Relaxed structures from a DFT study of the etch step (*Si)2(*SiF)Si• + CF4(g) → (*Si)2(*SiF)SiF + CF3(g) (the dangling bond taking F from CF4) on Si(100)-(2×1), with one F on each dimer atom

They can include metastable forms and reference structures, such as a clean host or a free molecule. Learned potentials proposed many of the starting structures, and made any amorphous part.

A slab (F7H16Si56, net moment 1 μB), relaxed in r2SCAN+rVV10 with the first 32 atoms held:
79
Lattice="10.8715 0 0 0 10.8715 0 0 0 27.5" pbc="T T F"
H 0.806 0.806 6.004
H 6.24 0.804 6
H 1.912 1.912 6.004
H 7.35 1.914 6
H 3.523 3.523 6.004
H 8.957 3.522 6
H 4.63 4.63 6.004
H 10.068 4.632 6
H 0.804 6.24 6
H 6.241 6.241 6.004
H 1.914 7.35 6
H 7.348 7.348 6.004
H 3.522 8.957 6
H 8.959 8.959 6.004
H 4.632 10.068 6
H 10.066 10.066 6.004
Si 0 0 6.927
Si 5.436 0 6.927
Si 2.718 2.718 6.927
Si 8.154 2.718 6.927
Si 0 5.436 6.927
Si 5.436 5.436 6.927
Si 2.718 8.154 6.927
Si 8.154 8.154 6.927
Si 4.077 1.359 8.286
Si 9.513 1.359 8.286
Si 1.359 4.077 8.286
Si 6.795 4.077 8.286
Si 4.077 6.795 8.286
Si 9.513 6.795 8.286
Si 1.359 9.513 8.286
Si 6.795 9.513 8.286
Si 8.132 0.022 9.643
Si 5.452 2.702 9.645
Si 10.852 2.737 9.642
Si 8.177 5.415 9.641
Si 2.698 5.455 9.643
Si 0.019 8.135 9.643
Si 5.417 8.173 9.642
Si 2.739 10.848 9.641
Si 1.357 1.353 10.925
Si 4.073 4.08 10.938
Si 6.8 6.796 10.925
Si 9.511 9.514 10.93
Si 6.792 1.362 11.069
Si 9.514 4.075 11.07
Si 1.358 6.795 11.068
Si 4.078 9.511 11.07
Si 10.869 0.001 12.255
Si 2.709 2.715 12.256
Si 5.438 5.443 12.256
Si 8.152 8.156 12.256
Si 5.432 0.004 12.461
Si 8.15 2.722 12.462
Si 0 5.438 12.462
Si 2.715 8.153 12.462
Si 9.565 1.305 13.725
Si 4.012 1.416 13.727
Si 1.412 4.021 13.73
Si 6.737 4.141 13.729
Si 4.132 6.741 13.729
Si 9.454 6.853 13.726
Si 6.848 9.46 13.726
Si 1.3 9.57 13.726
Si 2.208 0.504 14.93
Si 0.496 2.217 14.933
Si 4.927 3.225 14.925
Si 3.234 4.919 14.89
Si 7.649 5.945 14.932
Si 5.936 7.657 14.932
Si 10.366 8.658 14.927
Si 8.655 10.37 14.928
F 2.597 0.114 16.435
F 0.109 2.604 16.439
F 5.332 2.82 16.421
F 8.04 5.558 16.437
F 5.547 8.042 16.438
F 10.758 8.265 16.431
F 8.265 10.759 16.433

A slab (CF11H16Si56, net moment 1 μB), relaxed in r2SCAN+rVV10 with the first 32 atoms held:
84
Lattice="10.8715 0 0 0 10.8715 0 0 0 27.5" pbc="T T F"
H 0.806 0.806 6.004
H 6.24 0.804 6
H 1.912 1.912 6.004
H 7.35 1.914 6
H 3.523 3.523 6.004
H 8.957 3.522 6
H 4.63 4.63 6.004
H 10.068 4.632 6
H 0.804 6.24 6
H 6.241 6.241 6.004
H 1.914 7.35 6
H 7.348 7.348 6.004
H 3.522 8.957 6
H 8.959 8.959 6.004
H 4.632 10.068 6
H 10.066 10.066 6.004
Si 0 0 6.927
Si 5.436 0 6.927
Si 2.718 2.718 6.927
Si 8.154 2.718 6.927
Si 0 5.436 6.927
Si 5.436 5.436 6.927
Si 2.718 8.154 6.927
Si 8.154 8.154 6.927
Si 4.077 1.359 8.286
Si 9.513 1.359 8.286
Si 1.359 4.077 8.286
Si 6.795 4.077 8.286
Si 4.077 6.795 8.286
Si 9.513 6.795 8.286
Si 1.359 9.513 8.286
Si 6.795 9.513 8.286
Si 8.133 0.02 9.643
Si 5.451 2.702 9.645
Si 10.852 2.738 9.642
Si 8.178 5.415 9.641
Si 2.698 5.455 9.644
Si 0.019 8.133 9.643
Si 5.418 8.173 9.642
Si 2.739 10.848 9.64
Si 1.358 1.354 10.923
Si 4.072 4.079 10.939
Si 6.802 6.797 10.927
Si 9.51 9.511 10.93
Si 6.792 1.362 11.067
Si 9.518 4.08 11.071
Si 1.357 6.793 11.071
Si 4.077 9.509 11.069
Si 10.87 0.001 12.25
Si 2.708 2.715 12.258
Si 5.437 5.445 12.256
Si 8.155 8.153 12.261
Si 5.431 0.003 12.457
Si 8.151 2.725 12.454
Si 0.002 5.439 12.473
Si 2.715 8.151 12.462
Si 9.565 1.309 13.714
Si 4.014 1.414 13.725
Si 1.414 4.017 13.736
Si 6.741 4.142 13.722
Si 4.133 6.741 13.731
Si 9.458 6.855 13.742
Si 6.844 9.46 13.723
Si 1.3 9.57 13.723
Si 2.21 0.5 14.928
Si 0.495 2.208 14.93
Si 4.938 3.22 14.919
Si 3.245 4.911 14.885
Si 7.646 5.944 14.935
Si 5.935 7.658 14.934
Si 10.358 8.681 14.925
Si 8.645 10.384 14.918
F 2.595 0.108 16.434
F 0.096 2.565 16.442
F 5.346 2.814 16.413
F 8.017 5.549 16.444
F 5.548 8.046 16.44
F 10.737 8.35 16.449
F 8.263 10.772 16.425
F 0.166 5.516 16.543
C 0.439 5.734 17.837
F 1.483 6.543 17.92
F 0.725 4.583 18.416
F 10.264 6.283 18.415

A slab (CF11H16Si56, net moment 1 μB), relaxed in r2SCAN+rVV10 with the first 32 atoms held:
84
Lattice="10.8715 0 0 0 10.8715 0 0 0 27.5" pbc="T T F"
H 0.806 0.806 6.004
H 6.24 0.804 6
H 1.912 1.912 6.004
H 7.35 1.914 6
H 3.523 3.523 6.004
H 8.957 3.522 6
H 4.63 4.63 6.004
H 10.068 4.632 6
H 0.804 6.24 6
H 6.241 6.241 6.004
H 1.914 7.35 6
H 7.348 7.348 6.004
H 3.522 8.957 6
H 8.959 8.959 6.004
H 4.632 10.068 6
H 10.066 10.066 6.004
Si 0 0 6.927
Si 5.436 0 6.927
Si 2.718 2.718 6.927
Si 8.154 2.718 6.927
Si 0 5.436 6.927
Si 5.436 5.436 6.927
Si 2.718 8.154 6.927
Si 8.154 8.154 6.927
Si 4.077 1.359 8.286
Si 9.513 1.359 8.286
Si 1.359 4.077 8.286
Si 6.795 4.077 8.286
Si 4.077 6.795 8.286
Si 9.513 6.795 8.286
Si 1.359 9.513 8.286
Si 6.795 9.513 8.286
Si 8.132 0.021 9.643
Si 5.45 2.702 9.645
Si 10.853 2.736 9.642
Si 8.178 5.415 9.641
Si 2.698 5.455 9.644
Si 0.019 8.133 9.642
Si 5.417 8.174 9.642
Si 2.739 10.85 9.641
Si 1.358 1.354 10.926
Si 4.071 4.078 10.94
Si 6.801 6.797 10.923
Si 9.511 9.511 10.927
Si 6.789 1.362 11.069
Si 9.516 4.076 11.07
Si 1.359 6.795 11.07
Si 4.079 9.513 11.07
Si 2.707 2.715 12.264
Si 5.441 5.443 12.252
Si 8.152 8.157 12.256
Si 10.87 10.868 12.25
Si 5.431 0.006 12.466
Si 8.149 2.721 12.457
Si 0.002 5.437 12.465
Si 2.715 8.157 12.46
Si 9.564 1.301 13.713
Si 4.01 1.417 13.737
Si 1.41 4.022 13.741
Si 6.74 4.142 13.725
Si 4.139 6.748 13.72
Si 9.456 6.854 13.726
Si 6.85 9.462 13.727
Si 1.301 9.572 13.727
Si 2.204 0.505 14.94
Si 0.484 2.212 14.931
Si 4.933 3.229 14.926
Si 3.245 4.926 14.875
Si 7.651 5.945 14.931
Si 5.939 7.657 14.931
Si 10.368 8.658 14.928
Si 8.658 10.372 14.928
F 2.586 0.105 16.444
F 0.04 2.578 16.43
F 5.35 2.832 16.421
F 8.04 5.557 16.437
F 5.546 8.04 16.438
F 10.761 8.264 16.433
F 8.272 10.766 16.432
F 2.619 2.952 17.589
F 1.386 4.718 17.821
C 2.014 3.747 18.472
F 1.149 3.046 19.174
F 2.924 4.274 19.271

A slab (CF11H16Si56, net moment 1 μB), relaxed in r2SCAN+rVV10 with the first 32 atoms held:
84
Lattice="10.8715 0 0 0 10.8715 0 0 0 27.5" pbc="T T F"
H 0.806 0.806 6.004
H 6.24 0.804 6
H 1.912 1.912 6.004
H 7.35 1.914 6
H 3.523 3.523 6.004
H 8.957 3.522 6
H 4.63 4.63 6.004
H 10.068 4.632 6
H 0.804 6.24 6
H 6.241 6.241 6.004
H 1.914 7.35 6
H 7.348 7.348 6.004
H 3.522 8.957 6
H 8.959 8.959 6.004
H 4.632 10.068 6
H 10.066 10.066 6.004
Si 0 0 6.927
Si 5.436 0 6.927
Si 2.718 2.718 6.927
Si 8.154 2.718 6.927
Si 0 5.436 6.927
Si 5.436 5.436 6.927
Si 2.718 8.154 6.927
Si 8.154 8.154 6.927
Si 4.077 1.359 8.286
Si 9.513 1.359 8.286
Si 1.359 4.077 8.286
Si 6.795 4.077 8.286
Si 4.077 6.795 8.286
Si 9.513 6.795 8.286
Si 1.359 9.513 8.286
Si 6.795 9.513 8.286
Si 8.13 0.022 9.643
Si 5.45 2.703 9.646
Si 10.854 2.736 9.642
Si 8.179 5.414 9.641
Si 2.698 5.454 9.645
Si 0.019 8.133 9.642
Si 5.417 8.174 9.642
Si 2.74 10.849 9.641
Si 1.36 1.355 10.926
Si 4.071 4.078 10.943
Si 6.801 6.797 10.922
Si 9.509 9.512 10.926
Si 6.789 1.361 11.07
Si 9.518 4.076 11.07
Si 1.359 6.793 11.07
Si 4.079 9.512 11.071
Si 10.868 0 12.247
Si 2.708 2.713 12.268
Si 5.438 5.447 12.252
Si 8.152 8.156 12.255
Si 5.429 0.006 12.467
Si 8.15 2.721 12.457
Si 0.005 5.434 12.468
Si 2.716 8.154 12.46
Si 9.566 1.302 13.716
Si 4.01 1.415 13.743
Si 1.416 4.021 13.746
Si 6.739 4.144 13.718
Si 4.133 6.742 13.726
Si 9.456 6.853 13.725
Si 6.849 9.46 13.726
Si 1.298 9.572 13.718
Si 2.2 0.498 14.94
Si 0.485 2.215 14.939
Si 4.935 3.234 14.922
Si 3.24 4.928 14.902
Si 7.65 5.944 14.929
Si 5.936 7.656 14.931
Si 10.368 8.658 14.924
Si 8.657 10.371 14.926
F 2.579 0.062 16.436
F 0.039 2.595 16.43
F 5.382 2.834 16.41
F 8.041 5.554 16.434
F 5.549 8.042 16.438
F 10.766 8.266 16.427
F 8.272 10.763 16.431
F 2.7 2.772 17.4
C 3.223 2.637 18.625
F 3.972 1.555 18.663
F 3.953 3.705 18.895
F 2.238 2.536 19.498

A slab (CF11H16Si56, net moment 1 μB), relaxed in r2SCAN+rVV10 with the first 32 atoms held:
84
Lattice="10.8715 0 0 0 10.8715 0 0 0 27.5" pbc="T T F"
H 0.806 0.806 6.004
H 6.24 0.804 6
H 1.912 1.912 6.004
H 7.35 1.914 6
H 3.523 3.523 6.004
H 8.957 3.522 6
H 4.63 4.63 6.004
H 10.068 4.632 6
H 0.804 6.24 6
H 6.241 6.241 6.004
H 1.914 7.35 6
H 7.348 7.348 6.004
H 3.522 8.957 6
H 8.959 8.959 6.004
H 4.632 10.068 6
H 10.066 10.066 6.004
Si 0 0 6.927
Si 5.436 0 6.927
Si 2.718 2.718 6.927
Si 8.154 2.718 6.927
Si 0 5.436 6.927
Si 5.436 5.436 6.927
Si 2.718 8.154 6.927
Si 8.154 8.154 6.927
Si 4.077 1.359 8.286
Si 9.513 1.359 8.286
Si 1.359 4.077 8.286
Si 6.795 4.077 8.286
Si 4.077 6.795 8.286
Si 9.513 6.795 8.286
Si 1.359 9.513 8.286
Si 6.795 9.513 8.286
Si 8.132 0.021 9.643
Si 5.45 2.703 9.645
Si 10.852 2.738 9.642
Si 8.178 5.415 9.641
Si 2.698 5.455 9.645
Si 0.019 8.133 9.643
Si 5.418 8.172 9.642
Si 2.739 10.848 9.64
Si 1.359 1.354 10.923
Si 4.073 4.08 10.941
Si 6.801 6.795 10.926
Si 9.51 9.512 10.93
Si 6.791 1.363 11.068
Si 9.518 4.081 11.071
Si 1.357 6.793 11.071
Si 4.076 9.509 11.068
Si 10.87 0.001 12.25
Si 2.707 2.716 12.258
Si 5.439 5.445 12.258
Si 8.154 8.153 12.259
Si 5.429 0.003 12.457
Si 8.15 2.728 12.455
Si 0.002 5.44 12.472
Si 2.715 8.151 12.463
Si 9.565 1.311 13.712
Si 4.014 1.415 13.725
Si 1.415 4.019 13.737
Si 6.742 4.143 13.728
Si 4.132 6.741 13.731
Si 9.457 6.857 13.739
Si 6.843 9.461 13.72
Si 1.3 9.571 13.724
Si 2.21 0.503 14.929
Si 0.495 2.21 14.93
Si 4.935 3.222 14.921
Si 3.244 4.912 14.887
Si 7.649 5.947 14.939
Si 5.935 7.659 14.933
Si 10.353 8.683 14.924
Si 8.643 10.387 14.914
F 2.595 0.111 16.435
F 0.09 2.562 16.441
F 5.339 2.815 16.417
F 8.027 5.561 16.448
F 5.551 8.05 16.44
F 8.259 10.775 16.421
F 0.16 5.52 16.51
F 10.718 8.351 16.451
C 0.626 5.728 17.748
F 1.648 6.567 17.684
F 1.034 4.578 18.252
F 10.541 6.235 18.494

A slab (F8H16Si56), relaxed in r2SCAN+rVV10 with the first 32 atoms held:
80
Lattice="10.8715 0 0 0 10.8715 0 0 0 27.5" pbc="T T F"
H 0.806 0.806 6.004
H 6.24 0.804 6
H 1.912 1.912 6.004
H 7.35 1.914 6
H 3.523 3.523 6.004
H 8.957 3.522 6
H 4.63 4.63 6.004
H 10.068 4.632 6
H 0.804 6.24 6
H 6.241 6.241 6.004
H 1.914 7.35 6
H 7.348 7.348 6.004
H 3.522 8.957 6
H 8.959 8.959 6.004
H 4.632 10.068 6
H 10.066 10.066 6.004
Si 0 0 6.927
Si 5.436 0 6.927
Si 2.718 2.718 6.927
Si 8.154 2.718 6.927
Si 0 5.436 6.927
Si 5.436 5.436 6.927
Si 2.718 8.154 6.927
Si 8.154 8.154 6.927
Si 4.077 1.359 8.286
Si 9.513 1.359 8.286
Si 1.359 4.077 8.286
Si 6.795 4.077 8.286
Si 4.077 6.795 8.286
Si 9.513 6.795 8.286
Si 1.359 9.513 8.286
Si 6.795 9.513 8.286
Si 8.134 0.02 9.643
Si 5.455 2.698 9.643
Si 10.852 2.738 9.643
Si 8.173 5.416 9.643
Si 2.698 5.455 9.643
Si 0.02 8.134 9.643
Si 5.416 8.173 9.643
Si 2.738 10.852 9.643
Si 1.359 1.359 10.93
Si 4.077 4.077 10.93
Si 6.795 6.794 10.93
Si 9.512 9.512 10.93
Si 6.795 1.359 11.069
Si 9.513 4.077 11.069
Si 1.359 6.795 11.069
Si 4.077 9.513 11.069
Si 0 0 12.257
Si 2.718 2.718 12.258
Si 5.436 5.435 12.257
Si 8.154 8.154 12.258
Si 5.436 0 12.46
Si 8.154 2.718 12.46
Si 0 5.436 12.461
Si 2.718 8.153 12.46
Si 9.568 1.304 13.726
Si 4.021 1.415 13.727
Si 1.414 4.021 13.728
Si 6.739 4.133 13.727
Si 4.132 6.739 13.727
Si 9.457 6.85 13.728
Si 6.85 9.457 13.727
Si 1.303 9.568 13.727
Si 2.215 0.502 14.93
Si 0.503 2.214 14.931
Si 4.933 3.22 14.93
Si 3.221 4.933 14.931
Si 7.65 5.939 14.931
Si 5.938 7.651 14.93
Si 10.368 8.657 14.93
Si 8.656 10.37 14.93
F 2.606 0.112 16.433
F 0.113 2.602 16.435
F 5.323 2.831 16.434
F 2.833 5.322 16.435
F 8.038 5.55 16.435
F 5.547 8.04 16.434
F 10.758 8.268 16.434
F 8.266 10.76 16.433
